Relaxed structures from a DFT study of these cases:
- (cyclopentadienyl)tris(dimethylamido)hafnium adsorbed on a full inhibitor layer of 1,2,4-triazole (bound by triazole + NH2* → C2H2N3* + NH3; 3.4 per nm²) on amorphous Si3N4 with 4.3 NH2 and 4.3 NH per nm²
- the reaction N-H* + HfCp(NMe2)3 → N-Hf(C5H5)(NMe2)2* + HNMe2 (HfCp(NMe2)3 = (cyclopentadienyl)tris(dimethylamido)hafnium) at a full inhibitor layer of 1,2,4-triazole (bound by triazole + NH2* → C2H2N3* + NH3; 3.4 per nm²) on amorphous Si3N4 with 4.3 NH2 and 4.3 NH per nm²
- the reaction [C2H2N3]* + HfCp(NMe2)3 → NMe2* + [C2H2N3]Hf(C5H5)(NMe2)2 (HfCp(NMe2)3 = (cyclopentadienyl)tris(dimethylamido)hafnium) at a full inhibitor layer of 1,2,4-triazole (bound by triazole + NH2* → C2H2N3* + NH3; 3.4 per nm²) on amorphous Si3N4 with 4.3 NH2 and 4.3 NH per nm²
- (cyclopentadienyl)tris(dimethylamido)hafnium adsorbed on a full inhibitor layer of 1,2,4-triazole (bound by triazole + NH2* → C2H2N3* + NH3; 3.4 per nm²), less one molecule per cell, on amorphous Si3N4 with 4.3 NH2 and 4.3 NH per nm²
- the reaction N-H* + HfCp(NMe2)3 → N-Hf(C5H5)(NMe2)2* + HNMe2 (HfCp(NMe2)3 = (cyclopentadienyl)tris(dimethylamido)hafnium) at a full inhibitor layer of 1,2,4-triazole (bound by triazole + NH2* → C2H2N3* + NH3; 3.4 per nm²), less one molecule per cell, on amorphous Si3N4 with 4.3 NH2 and 4.3 NH per nm²
- the reaction [C2H2N3]* + HfCp(NMe2)3 → NMe2* + [C2H2N3]Hf(C5H5)(NMe2)2 (HfCp(NMe2)3 = (cyclopentadienyl)tris(dimethylamido)hafnium) at a full inhibitor layer of 1,2,4-triazole (bound by triazole + NH2* → C2H2N3* + NH3; 3.4 per nm²), less one molecule per cell, on amorphous Si3N4 with 4.3 NH2 and 4.3 NH per nm²

They can include metastable forms and reference structures, such as a clean host or a free molecule. Learned potentials proposed many of the starting structures, and made any amorphous part.

A slab (C19H51HfN57Si31), relaxed in r2SCAN+rVV10 with the first 39 atoms held:
159
Lattice="10.7284 0 0 0.5929 10.8538 0 0 0 30" pbc="T T F"
H 2.188 4.547 6
H 5.754 2.33 6.18
H 10.494 4.261 6.169
H 3.997 7.335 6.398
H 6.981 8.052 6.418
H 3.483 2.948 6.589
H 6.258 10.457 6.727
H 5.228 4.859 6.786
Si 1.007 4.577 6.898
H 1.956 8.568 7.009
H 10.335 1.802 7.178
N 3.734 6.919 7.282
Si 5.192 1.868 7.478
N 3.711 2.662 7.536
N 8.811 6.255 7.483
H 2.967 10.382 7.474
N 5.474 0.144 7.553
H 8.732 0.884 7.606
H 11.187 8.916 7.608
N 0.959 6.191 7.706
Si 7.428 7.49 7.714
N 8.138 0.096 7.828
Si 4.791 5.75 7.882
Si 2.231 7.385 7.867
N 10.335 8.554 8.019
N 1.193 3.546 8.275
Si 10.277 6.88 8.401
N 3.258 10.443 8.433
Si 10.619 2.415 8.501
N 6.178 6.616 8.522
Si 6.697 0.455 8.707
N 6.376 2.136 8.839
Si 2.889 3.427 8.774
Si 9.291 9.658 8.783
Si 8.696 4.95 8.914
N 7.897 8.588 8.904
N 9.094 3.269 8.985
N 3.942 4.813 9.137
N 2.371 7.853 9.543
Si 2.263 0.798 9.611
N 0.546 1.152 9.572
Si 3.48 9.26 9.632
Si 7.488 3.03 9.847
N 9.8 5.958 9.788
N 7.274 4.74 9.893
N 3.085 2.264 9.991
N 4.978 8.638 10.018
Si 6.636 8.923 10.035
Si 6.426 6.202 10.22
N 7.109 10.532 10.335
N 9.651 10.549 10.303
Si 3.945 5.085 10.828
N 3.416 10.56 10.797
Si 10.527 0.28 10.906
Si 1.968 7.074 11.107
N 7.036 7.597 11.091
N 5.014 6.291 11.246
N 2.32 5.344 11.289
N 7.745 2.452 11.481
Si 10.021 5.762 11.457
Si 8.438 10.342 11.494
Si 3.669 2.458 11.606
N 4.666 3.794 11.636
Si 4.702 7.948 11.632
N 0.967 9.695 11.615
N 11.11 7.058 11.74
N 10.512 4.128 11.851
N 3.035 8 12.144
N 4.74 1.252 12.168
Si 4.366 10.702 12.242
N 10.472 1.372 12.29
Si 9.401 2.789 12.342
Si 1.439 4.248 12.325
N 8.979 8.865 12.316
Si 10.65 8.576 12.425
Si 6.438 1.69 12.508
N 2.221 2.716 12.55
N 8.691 6.024 12.501
Si 7.952 7.531 12.505
H 4.962 4.067 12.586
N 5.269 9.283 12.599
N 7.379 0.34 12.906
Si 2.137 9.368 12.857
Si 1.292 1.407 13.184
H 8.622 5.35 13.261
N 2.939 10.846 13.295
H 5.591 9.213 13.56
H 7.773 10.541 13.667
N 8.958 3.317 13.892
N 1.485 5.043 13.93
N 0.861 8.794 13.874
N 6.162 2.471 14.104
H 3.513 5.696 14.098
N 7.177 7.646 14.099
N 5.57 3.682 14.327
H 9.685 3.819 14.407
H 8.357 2.792 14.505
H 6.639 5.628 14.547
C 2.54 5.606 14.558
H 0.98 8.103 14.604
N 0.862 1.768 14.849
N 0.417 5.092 14.782
N 7.113 8.818 14.823
C 6.695 6.654 14.883
H 9.834 0.597 15.162
C 6.176 1.804 15.287
H 6.569 0.805 15.398
C 10.657 1.142 15.598
C 5.293 3.664 15.624
N 1.799 2.322 15.693
N 2.219 6.026 15.766
C 0.911 5.682 15.856
C 6.598 8.429 15.979
H 4.833 4.506 16.121
N 6.32 7.103 16.061
H 10.05 9.491 16.087
N 5.657 2.528 16.258
H 1.537 9.296 16.476
H 3.064 10.186 16.461
H 11.033 5.865 16.731
H 6.44 9.124 16.791
H 8.125 0.843 16.921
N 0.191 1.279 16.879
C 1.342 2.015 16.885
H 2.995 8.549 17.146
C 2.438 9.495 17.059
C 9.59 9.642 17.053
C 8.864 10.782 17.474
H 1.836 2.312 17.797
H 10.076 7.748 18.125
C 9.585 8.71 18.116
H 8.901 2.538 18.427
N 2.109 10.047 18.352
H 3.394 0.14 18.632
H 10.24 3.66 18.708
C 8.416 10.554 18.797
Hf 10.982 10.733 18.951
C 3.319 10.262 19.119
C 9.609 2.885 19.182
H 3.897 9.33 19.227
C 8.861 9.272 19.191
H 7.26 0.395 19.403
N 10.4 1.796 19.711
H 9.034 3.388 19.975
H 3.081 10.627 20.119
H 1.708 8.311 20.216
H 8.703 8.815 20.156
H 1.243 3.043 20.393
C 0.541 2.278 20.765
N 0.568 9.959 20.838
C 1.126 8.645 21.075
H 1.12 1.458 21.188
H 11.068 7.893 21.267
H 10.698 2.749 21.58
H 9.487 0.507 21.822
H 1.783 8.64 21.959
C 10.538 10.386 21.994
H 9.731 9.673 22.243
H 11.174 10.461 22.89

A slab (C19H51HfN57Si31), relaxed in r2SCAN+rVV10 with the first 39 atoms held:
159
Lattice="10.7284 0 0 0.5929 10.8538 0 0 0 30" pbc="T T F"
H 2.188 4.547 6
H 5.754 2.33 6.18
H 10.494 4.261 6.169
H 3.997 7.335 6.398
H 6.981 8.052 6.418
H 3.483 2.948 6.589
H 6.258 10.457 6.727
H 5.228 4.859 6.786
Si 1.007 4.577 6.898
H 1.956 8.568 7.009
H 10.335 1.802 7.178
N 3.734 6.919 7.282
Si 5.192 1.868 7.478
N 3.711 2.662 7.536
N 8.811 6.255 7.483
H 2.967 10.382 7.474
N 5.474 0.144 7.553
H 8.732 0.884 7.606
H 11.187 8.916 7.608
N 0.959 6.191 7.706
Si 7.428 7.49 7.714
N 8.138 0.096 7.828
Si 4.791 5.75 7.882
Si 2.231 7.385 7.867
N 10.335 8.554 8.019
N 1.193 3.546 8.275
Si 10.277 6.88 8.401
N 3.258 10.443 8.433
Si 10.619 2.415 8.501
N 6.178 6.616 8.522
Si 6.697 0.455 8.707
N 6.376 2.136 8.839
Si 2.889 3.427 8.774
Si 9.291 9.658 8.783
Si 8.696 4.95 8.914
N 7.897 8.588 8.904
N 9.094 3.269 8.985
N 3.942 4.813 9.137
N 2.371 7.853 9.543
Si 2.263 0.798 9.611
N 0.546 1.156 9.578
Si 3.479 9.26 9.632
Si 7.488 3.029 9.848
N 9.798 5.959 9.79
N 7.274 4.74 9.893
N 3.093 2.26 9.983
N 4.978 8.639 10.019
Si 6.637 8.922 10.036
Si 6.426 6.201 10.219
N 7.109 10.532 10.336
N 9.651 10.553 10.305
Si 3.941 5.086 10.826
N 3.416 10.56 10.797
Si 10.529 0.277 10.912
Si 1.962 7.073 11.105
N 7.039 7.595 11.09
N 5.012 6.29 11.246
N 2.313 5.342 11.279
N 7.743 2.455 11.484
Si 10.017 5.76 11.46
Si 8.437 10.347 11.496
Si 3.666 2.455 11.601
N 4.658 3.794 11.634
Si 4.698 7.946 11.63
N 0.971 9.687 11.608
N 11.105 7.058 11.744
N 10.501 4.123 11.851
N 3.033 7.995 12.142
N 4.739 1.251 12.164
Si 4.366 10.702 12.239
N 10.473 1.361 12.309
Si 1.433 4.239 12.31
N 8.979 8.871 12.317
Si 9.4 2.78 12.352
Si 10.65 8.579 12.43
Si 6.436 1.697 12.51
N 2.205 2.703 12.52
N 8.69 6.027 12.511
Si 7.956 7.536 12.501
H 4.968 4.072 12.578
N 5.268 9.281 12.597
N 7.374 0.346 12.906
Si 2.138 9.364 12.855
Si 1.295 1.399 13.194
H 8.622 5.362 13.279
N 2.942 10.837 13.296
H 5.561 9.208 13.565
H 7.804 10.563 13.686
N 8.964 3.281 13.911
N 1.487 5.042 13.908
N 0.861 8.808 13.873
H 3.496 5.756 14.034
N 6.134 2.486 14.101
N 7.169 7.663 14.092
N 5.612 3.732 14.304
H 9.689 3.783 14.428
H 6.477 5.674 14.442
H 8.382 2.728 14.521
C 2.539 5.628 14.517
H 0.96 8.16 14.644
N 0.441 5.043 14.788
C 6.567 6.688 14.809
N 7.127 8.821 14.836
N 1.025 1.812 14.896
C 5.985 1.795 15.26
H 6.303 0.771 15.377
N 2.091 2.454 15.485
C 5.213 3.707 15.568
H 10.119 0.663 15.681
N 2.237 6.022 15.738
C 0.269 1.262 15.868
C 0.942 5.635 15.857
C 6.498 8.441 15.938
H 4.773 4.572 16.044
N 6.132 7.136 15.97
N 5.425 2.531 16.198
H 8.042 0.075 16.466
H 2.769 9.79 16.536
H 8.626 2.549 16.734
H 0.35 5.799 16.744
H 0.655 8.401 16.701
H 6.308 9.131 16.747
C 1.879 2.273 16.766
N 0.768 1.542 17.058
H 2.545 2.678 17.512
C 7.951 0.09 17.573
C 2.778 9.73 17.642
H 6.903 0.354 17.796
C 8.553 2.372 17.828
C 0.796 8.45 17.795
H 3.353 8.829 17.903
H 8.725 9.927 17.927
H 3.328 10.601 18.006
H 7.525 2.637 18.111
H 1.402 7.572 18.069
N 8.877 1.013 18.178
N 1.441 9.681 18.191
H 9.237 3.076 18.306
H 10.544 8.362 18.265
Hf 10.597 0.38 19.151
H 0.87 3.464 19.23
H 2.843 1.638 19.481
C 0.887 2.628 19.914
C 1.915 1.664 20.034
H 7.671 0.119 20.247
N 10.044 9.862 20.199
H 0.927 8.551 20.529
H 8.076 9.261 20.687
C 10.604 2.307 20.848
C 8.74 10.137 20.76
H 10.063 7.868 20.906
C 10.671 8.786 20.937
H 9.678 2.843 20.993
C 1.542 0.753 21.051
H 2.705 10.748 21.373
C 0.283 1.15 21.551
H 8.799 10.392 21.833
H 10.8 9.037 22.005
H 10.447 0.645 22.319

A slab (C19H51HfN57Si31), relaxed in r2SCAN+rVV10 with the first 39 atoms held:
159
Lattice="10.7284 0 0 0.5929 10.8538 0 0 0 30" pbc="T T F"
H 2.188 4.547 6
H 5.754 2.33 6.18
H 10.494 4.261 6.169
H 3.997 7.335 6.398
H 6.981 8.052 6.418
H 3.483 2.948 6.589
H 6.258 10.457 6.727
H 5.228 4.859 6.786
Si 1.007 4.577 6.898
H 1.956 8.568 7.009
H 10.335 1.802 7.178
N 3.734 6.919 7.282
Si 5.192 1.868 7.478
N 3.711 2.662 7.536
N 8.811 6.255 7.483
H 2.967 10.382 7.474
N 5.474 0.144 7.553
H 8.732 0.884 7.606
H 11.187 8.916 7.608
N 0.959 6.191 7.706
Si 7.428 7.49 7.714
N 8.138 0.096 7.828
Si 4.791 5.75 7.882
Si 2.231 7.385 7.867
N 10.335 8.554 8.019
N 1.193 3.546 8.275
Si 10.277 6.88 8.401
N 3.258 10.443 8.433
Si 10.619 2.415 8.501
N 6.178 6.616 8.522
Si 6.697 0.455 8.707
N 6.376 2.136 8.839
Si 2.889 3.427 8.774
Si 9.291 9.658 8.783
Si 8.696 4.95 8.914
N 7.897 8.588 8.904
N 9.094 3.269 8.985
N 3.942 4.813 9.137
N 2.371 7.853 9.543
Si 2.262 0.798 9.612
N 0.544 1.156 9.579
Si 3.48 9.261 9.631
Si 7.487 3.029 9.85
N 9.799 5.959 9.788
N 7.275 4.74 9.896
N 3.088 2.263 9.989
N 4.977 8.634 10.01
Si 6.634 8.923 10.034
Si 6.427 6.202 10.218
N 7.108 10.532 10.336
N 9.652 10.548 10.306
Si 3.946 5.083 10.826
N 3.415 10.562 10.798
Si 10.524 0.285 10.915
Si 1.968 7.068 11.102
N 7.038 7.597 11.089
N 5.015 6.289 11.245
N 2.318 5.338 11.278
N 7.743 2.453 11.489
Si 10.022 5.762 11.455
Si 8.438 10.338 11.495
Si 3.665 2.454 11.608
N 4.659 3.792 11.64
Si 4.7 7.946 11.625
N 0.966 9.699 11.624
N 11.11 7.058 11.736
N 10.513 4.128 11.844
N 3.035 7.994 12.139
N 4.739 1.255 12.183
Si 4.363 10.703 12.243
N 10.464 1.372 12.308
Si 9.4 2.796 12.344
Si 1.44 4.239 12.314
N 8.98 8.863 12.323
Si 10.652 8.573 12.426
Si 6.44 1.684 12.519
N 2.211 2.701 12.543
N 8.696 6.026 12.506
Si 7.954 7.528 12.503
H 4.945 4.054 12.595
N 5.264 9.285 12.582
N 7.38 0.334 12.908
Si 2.141 9.359 12.857
Si 1.288 1.396 13.206
H 8.606 5.333 13.249
N 2.94 10.836 13.304
H 5.606 9.227 13.538
H 7.764 10.535 13.666
N 8.966 3.368 13.885
N 1.522 5.04 13.913
N 0.871 8.773 13.874
H 3.577 5.621 14.011
N 6.197 2.456 14.129
N 7.14 7.641 14.081
N 5.516 3.619 14.346
H 9.705 3.86 14.394
H 6.481 5.641 14.446
H 8.357 2.869 14.512
C 2.618 5.562 14.504
H 0.994 8.051 14.572
N 0.487 5.118 14.805
C 6.518 6.667 14.785
N 7.002 8.818 14.785
N 0.882 1.779 14.876
H 9.714 0.886 15.293
C 6.336 1.839 15.334
H 6.836 0.888 15.46
C 10.581 1.406 15.674
N 1.841 2.373 15.658
C 5.306 3.627 15.654
N 2.358 5.982 15.725
C 1.042 5.683 15.865
N 5.986 7.134 15.896
C 6.31 8.45 15.85
H 10.329 9.349 15.947
H 4.795 4.445 16.143
N 5.801 2.551 16.304
H 9.229 6.978 16.579
H 1.804 8.505 16.573
H 6.048 9.158 16.623
H 2.461 10.157 16.629
H 0.492 5.905 16.77
C 9.672 9.155 16.782
N 10.798 1.754 16.923
C 1.299 2.339 16.857
C 9.101 7.905 17.12
H 3.403 8.771 17.235
C 2.391 9.201 17.175
H 1.804 2.755 17.716
C 9.228 10.109 17.735
H 8.941 0.293 17.776
C 8.308 8.083 18.278
H 10.581 4.6 18.448
H 2.155 5.333 18.524
N 1.812 9.363 18.492
C 8.385 9.444 18.654
H 7.728 7.321 18.777
H 2.15 0.373 18.863
H 9.291 5.673 19.023
Hf 10.755 8.511 18.976
N 0.494 6.516 19.106
C 10.328 5.379 19.188
H 2.561 6.91 19.218
C 1.868 6.071 19.289
C 2.634 10.228 19.312
H 3.65 9.816 19.428
H 7.904 9.89 19.512
H 10.384 4.895 20.175
H 2.002 5.59 20.271
H 2.199 10.341 20.305
H 9.455 0.201 20.453
N 10.613 9.08 20.921
C 10.204 10.409 21.322
H 0.439 7.241 21.76
H 10.379 0.035 21.948
H 9.271 10.395 21.907
C 10.864 8.24 22.074
H 9.97 8.143 22.71
H 0.935 8.659 22.704

A slab (C8H28N54Si31), relaxed in r2SCAN+rVV10 with the first 39 atoms held:
121
Lattice="10.7284 0 0 0.5929 10.8538 0 0 0 25" pbc="T T F"
H 2.188 4.547 6
H 5.754 2.33 6.18
H 10.494 4.261 6.169
H 3.997 7.335 6.398
H 6.981 8.052 6.418
H 3.483 2.948 6.589
H 6.258 10.457 6.727
H 5.228 4.859 6.786
Si 1.007 4.577 6.898
H 1.956 8.568 7.009
H 10.335 1.802 7.179
N 3.734 6.919 7.282
Si 5.192 1.868 7.478
N 3.711 2.662 7.536
N 8.811 6.255 7.483
H 2.967 10.382 7.474
N 5.474 0.144 7.553
H 8.732 0.884 7.606
H 11.187 8.916 7.608
N 0.959 6.191 7.706
Si 7.428 7.49 7.714
N 8.138 0.096 7.828
Si 4.791 5.75 7.882
Si 2.231 7.385 7.867
N 10.335 8.554 8.019
N 1.193 3.546 8.275
Si 10.277 6.88 8.401
N 3.258 10.443 8.433
Si 10.619 2.415 8.501
N 6.178 6.616 8.522
Si 6.697 0.455 8.707
N 6.376 2.136 8.839
Si 2.889 3.427 8.774
Si 9.291 9.658 8.783
Si 8.696 4.95 8.914
N 7.897 8.588 8.904
N 9.094 3.269 8.985
N 3.942 4.813 9.137
N 2.371 7.853 9.543
Si 2.262 0.798 9.612
N 0.544 1.152 9.572
Si 3.479 9.261 9.632
Si 7.488 3.029 9.847
N 9.801 5.959 9.787
N 7.274 4.74 9.893
N 3.082 2.265 9.994
N 4.978 8.638 10.017
Si 6.635 8.922 10.033
Si 6.426 6.201 10.218
N 7.107 10.532 10.336
N 9.651 10.547 10.304
Si 3.944 5.085 10.828
N 3.418 10.562 10.798
Si 10.526 0.28 10.909
Si 1.967 7.074 11.108
N 7.04 7.596 11.085
N 5.015 6.291 11.246
N 2.32 5.345 11.29
N 7.744 2.45 11.481
Si 10.026 5.761 11.454
Si 8.436 10.341 11.494
Si 3.662 2.457 11.612
N 4.659 3.794 11.638
Si 4.699 7.948 11.629
N 0.969 9.693 11.612
N 11.109 7.061 11.742
N 10.517 4.127 11.843
N 3.035 8 12.144
N 4.739 1.256 12.178
Si 4.366 10.704 12.243
N 10.469 1.37 12.294
Si 9.403 2.791 12.338
Si 1.44 4.246 12.328
N 8.977 8.866 12.324
Si 10.651 8.579 12.431
Si 6.438 1.692 12.514
N 8.693 6.022 12.494
Si 7.958 7.527 12.493
N 2.216 2.712 12.561
H 4.932 4.055 12.599
N 5.271 9.284 12.594
N 7.378 0.34 12.906
Si 2.137 9.369 12.857
Si 1.286 1.4 13.206
H 8.618 5.345 13.252
N 2.943 10.843 13.3
H 5.571 9.209 13.561
H 7.765 10.542 13.663
N 8.96 3.346 13.88
N 1.477 5.057 13.926
N 0.861 8.809 13.875
N 6.185 2.467 14.119
H 3.508 5.695 14.122
N 7.149 7.617 14.075
N 5.477 3.613 14.339
H 9.691 3.856 14.382
H 6.448 5.618 14.365
H 8.381 2.82 14.512
C 2.523 5.628 14.561
H 0.962 8.154 14.639
C 6.525 6.626 14.75
N 0.391 5.143 14.752
N 7.074 8.759 14.839
N 0.832 1.753 14.863
H 9.739 0.687 15.195
C 6.334 1.851 15.322
H 6.857 0.914 15.443
C 10.544 1.269 15.62
C 5.263 3.611 15.646
N 1.717 2.398 15.693
N 2.181 6.087 15.749
C 0.867 5.757 15.82
N 6.044 7.049 15.902
C 6.405 8.355 15.908
H 4.735 4.415 16.138
N 5.779 2.544 16.294
H 10.972 5.972 16.674
H 6.174 9.031 16.719
N 10.697 1.59 16.884
C 1.145 2.278 16.873
H 1.59 2.703 17.759

A slab (C19H51HfN57Si31), relaxed in r2SCAN+rVV10 with the first 39 atoms held:
159
Lattice="10.7284 0 0 0.5929 10.8538 0 0 0 30" pbc="T T F"
H 2.188 4.547 6
H 5.754 2.33 6.18
H 10.494 4.261 6.169
H 3.997 7.335 6.398
H 6.981 8.052 6.417
H 3.483 2.948 6.589
H 6.258 10.457 6.727
H 5.228 4.859 6.786
Si 1.007 4.577 6.898
H 1.956 8.568 7.009
H 10.335 1.802 7.178
N 3.734 6.919 7.282
Si 5.192 1.868 7.478
N 3.711 2.662 7.536
N 8.811 6.255 7.483
H 2.967 10.382 7.474
N 5.474 0.144 7.553
H 8.732 0.884 7.606
H 11.187 8.916 7.608
N 0.959 6.191 7.706
Si 7.428 7.49 7.714
N 8.138 0.096 7.828
Si 4.791 5.75 7.882
Si 2.231 7.385 7.867
N 10.335 8.554 8.019
N 1.193 3.546 8.275
Si 10.277 6.88 8.401
N 3.258 10.443 8.433
Si 10.619 2.415 8.501
N 6.178 6.616 8.522
Si 6.697 0.455 8.707
N 6.376 2.136 8.839
Si 2.889 3.427 8.774
Si 9.291 9.658 8.783
Si 8.696 4.95 8.914
N 7.897 8.588 8.904
N 9.094 3.269 8.985
N 3.942 4.813 9.137
N 2.371 7.853 9.543
Si 2.256 0.798 9.609
N 0.538 1.165 9.596
Si 3.471 9.263 9.637
Si 7.49 3.03 9.844
N 9.799 5.953 9.787
N 7.275 4.74 9.899
N 3.098 2.257 9.975
N 4.974 8.635 10.013
Si 6.632 8.922 10.035
Si 6.429 6.204 10.218
N 7.111 10.53 10.34
N 9.65 10.544 10.313
Si 3.941 5.094 10.822
N 3.412 10.57 10.793
Si 10.539 0.249 10.929
Si 1.945 7.095 11.108
N 7.061 7.592 11.08
N 2.31 5.351 11.262
N 5.02 6.292 11.252
N 7.739 2.455 11.489
Si 10.018 5.774 11.459
Si 8.445 10.318 11.502
Si 3.661 2.449 11.591
N 4.648 3.794 11.638
Si 4.67 7.949 11.622
N 0.978 9.669 11.607
N 11.092 7.063 11.741
N 10.494 4.124 11.849
N 3.026 7.993 12.148
N 4.721 1.245 12.175
Si 4.335 10.689 12.242
N 10.467 1.357 12.347
Si 9.399 2.777 12.341
Si 1.434 4.235 12.26
N 8.978 8.867 12.382
Si 6.418 1.673 12.487
N 2.19 2.694 12.49
N 8.701 6.03 12.533
Si 7.955 7.532 12.501
Si 10.678 8.572 12.534
H 4.936 4.064 12.588
N 5.267 9.283 12.574
N 7.366 0.338 12.9
Si 2.074 9.326 12.942
Si 1.306 1.387 13.202
H 8.572 5.3 13.23
N 2.928 10.817 13.313
H 5.548 9.213 13.546
H 7.733 10.541 13.646
N 8.959 3.324 13.901
N 1.569 5.011 13.884
H 3.508 5.905 13.852
N 0.87 8.715 13.956
N 6.158 2.439 14.112
N 7.083 7.583 14.086
N 5.585 3.652 14.341
H 9.726 3.749 14.425
C 2.674 5.55 14.438
H 6.566 5.53 14.354
H 8.322 2.812 14.49
C 6.529 6.541 14.735
N 6.84 8.711 14.829
N 1.226 1.865 14.94
N 0.708 4.691 14.889
H 10.339 9.817 15.208
H 8.928 0.516 15.26
C 6.206 1.785 15.296
H 6.597 0.787 15.399
N 2.49 2.145 15.411
H 9.733 7.718 15.435
C 5.35 3.657 15.644
H 8.616 9.91 15.646
H 2.546 8.154 15.687
N 2.583 5.592 15.756
C 9.589 10.397 15.767
H 10.047 1.81 15.87
N 5.937 6.916 15.857
C 6.149 8.253 15.862
C 0.376 1.952 15.979
C 1.368 5.043 15.975
H 4.906 4.512 16.131
H 9.212 6.164 16.123
H 2.665 10.769 16.097
N 5.723 2.524 16.28
C 9.445 7.208 16.353
C 2.72 8.628 16.642
H 5.782 8.914 16.635
C 2.291 2.373 16.69
H 0.649 6.88 16.78
H 8.575 7.685 16.802
C 2.732 10.023 16.871
H 0.978 4.831 16.957
N 0.998 2.267 17.101
N 9.938 10.526 17.173
H 3.114 2.622 17.343
N 10.585 7.268 17.297
H 8.561 1.626 17.35
H 7.451 0.35 17.831
C 8.511 0.646 17.845
C 2.899 7.975 17.882
Hf 0.653 9.32 17.89
H 2.955 6.904 18.012
H 10.097 5.378 18.142
C 2.906 10.234 18.267
C 10.346 6.392 18.464
H 2.358 0.34 18.76
H 8.826 0.784 18.879
C 3.016 8.96 18.882
H 9.507 6.782 19.037
H 0.503 6.365 19.098
H 8.931 9.03 19.169
N 10.889 9.48 19.847
H 3.151 8.77 19.935
C 9.476 9.223 20.099
H 8.993 10.082 20.583
H 9.341 8.354 20.758
H 1.839 10.152 20.917
C 0.824 9.807 21.091
H 11.012 10.608 21.613
H 0.859 8.945 21.772

A slab (C17H44HfN56Si31), relaxed in r2SCAN+rVV10 with the first 39 atoms held:
149
Lattice="10.7284 0 0 0.5929 10.8538 0 0 0 30" pbc="T T F"
H 2.188 4.547 6
H 5.754 2.33 6.18
H 10.494 4.261 6.169
H 3.997 7.335 6.398
H 6.981 8.052 6.417
H 3.483 2.948 6.589
H 6.258 10.457 6.727
H 5.228 4.859 6.786
Si 1.007 4.577 6.898
H 1.956 8.568 7.009
H 10.335 1.802 7.178
N 3.734 6.919 7.282
Si 5.192 1.868 7.478
N 3.711 2.662 7.536
N 8.811 6.255 7.483
H 2.967 10.382 7.474
N 5.474 0.144 7.553
H 8.732 0.884 7.606
H 11.187 8.916 7.608
N 0.959 6.191 7.706
Si 7.428 7.49 7.714
N 8.138 0.096 7.828
Si 4.791 5.75 7.882
Si 2.231 7.385 7.867
N 10.335 8.554 8.019
N 1.193 3.546 8.275
Si 10.277 6.88 8.401
N 3.258 10.443 8.433
Si 10.619 2.415 8.501
N 6.178 6.616 8.522
Si 6.697 0.455 8.707
N 6.376 2.136 8.839
Si 2.889 3.427 8.774
Si 9.291 9.658 8.783
Si 8.696 4.95 8.914
N 7.897 8.588 8.904
N 9.094 3.269 8.985
N 3.942 4.813 9.137
N 2.371 7.853 9.543
Si 2.252 0.795 9.61
N 0.533 1.155 9.598
Si 3.474 9.261 9.631
Si 7.487 3.031 9.846
N 9.801 5.966 9.793
N 7.275 4.742 9.897
N 3.102 2.249 9.965
N 4.972 8.635 10.018
Si 6.631 8.921 10.033
Si 6.427 6.205 10.22
N 7.112 10.528 10.337
N 9.654 10.521 10.322
Si 3.936 5.096 10.821
N 3.394 10.556 10.795
Si 10.526 0.259 10.942
Si 1.944 7.086 11.11
N 7.057 7.596 11.081
N 2.298 5.351 11.237
N 5.014 6.295 11.252
N 7.733 2.452 11.485
Si 10.014 5.772 11.466
Si 8.436 10.314 11.507
Si 3.659 2.449 11.583
N 4.64 3.798 11.637
Si 4.675 7.95 11.633
N 0.951 9.674 11.666
N 10.489 4.121 11.829
N 11.097 7.067 11.782
N 4.724 1.244 12.151
Si 1.427 4.227 12.248
N 3.017 7.993 12.158
Si 4.342 10.696 12.233
N 10.452 1.361 12.342
Si 9.389 2.787 12.343
N 8.973 8.859 12.401
Si 6.417 1.678 12.49
N 2.18 2.683 12.456
N 8.691 6.02 12.522
Si 7.94 7.518 12.51
Si 10.657 8.569 12.542
H 4.955 4.064 12.58
N 5.255 9.285 12.585
N 7.35 0.331 12.895
Si 2.112 9.347 12.92
Si 1.293 1.404 13.203
H 8.579 5.297 13.233
N 2.927 10.833 13.295
H 5.607 9.23 13.538
H 7.739 10.554 13.665
N 1.571 5.001 13.835
H 3.598 5.675 13.809
N 8.948 3.352 13.888
N 0.884 8.761 14.008
N 6.134 2.441 14.096
N 7.086 7.573 14.076
N 5.654 3.698 14.321
H 9.711 3.793 14.412
C 2.723 5.431 14.391
H 8.303 2.859 14.484
H 6.728 5.507 14.474
N 0.677 4.77 14.848
C 6.675 6.527 14.825
N 6.881 8.717 14.813
N 1.17 1.871 14.906
H 9.368 9.994 14.966
C 6.037 1.757 15.263
H 6.309 0.719 15.362
N 2.431 2.16 15.394
H 9.454 7.723 15.397
H 3.771 7.937 15.454
C 5.338 3.692 15.608
H 3.446 10.622 15.642
H 8.494 0.728 15.668
N 2.629 5.503 15.699
H 9.971 1.823 15.808
C 0.298 1.977 15.931
C 1.357 5.095 15.929
C 6.357 8.261 15.937
C 9.252 10.518 15.919
H 9.348 6.072 15.981
N 6.206 6.916 15.993
H 4.937 4.567 16.099
N 5.563 2.514 16.232
Hf 0.936 8.85 16.161
C 9.467 7.115 16.316
C 3.351 8.483 16.285
C 3.171 9.886 16.382
H 8.323 10.163 16.387
C 2.204 2.424 16.659
H 6.069 8.925 16.737
N 10.39 10.338 16.777
H 0.935 4.993 16.912
H 8.586 7.391 16.906
N 0.902 2.332 17.045
N 10.693 7.306 17.054
H 3.011 2.687 17.327
C 2.843 7.893 17.464
C 2.541 10.153 17.62
H 2.837 6.836 17.666
H 1.647 0.27 17.973
H 9.319 1.155 17.982
C 9.531 0.08 18.068
H 10.31 5.617 18.266
C 10.615 6.672 18.346
C 2.336 8.926 18.283
H 9.245 10.468 18.541
H 10.968 10.821 18.744
H 0.847 6.703 18.858
H 9.868 7.159 18.989
H 1.857 8.801 19.242
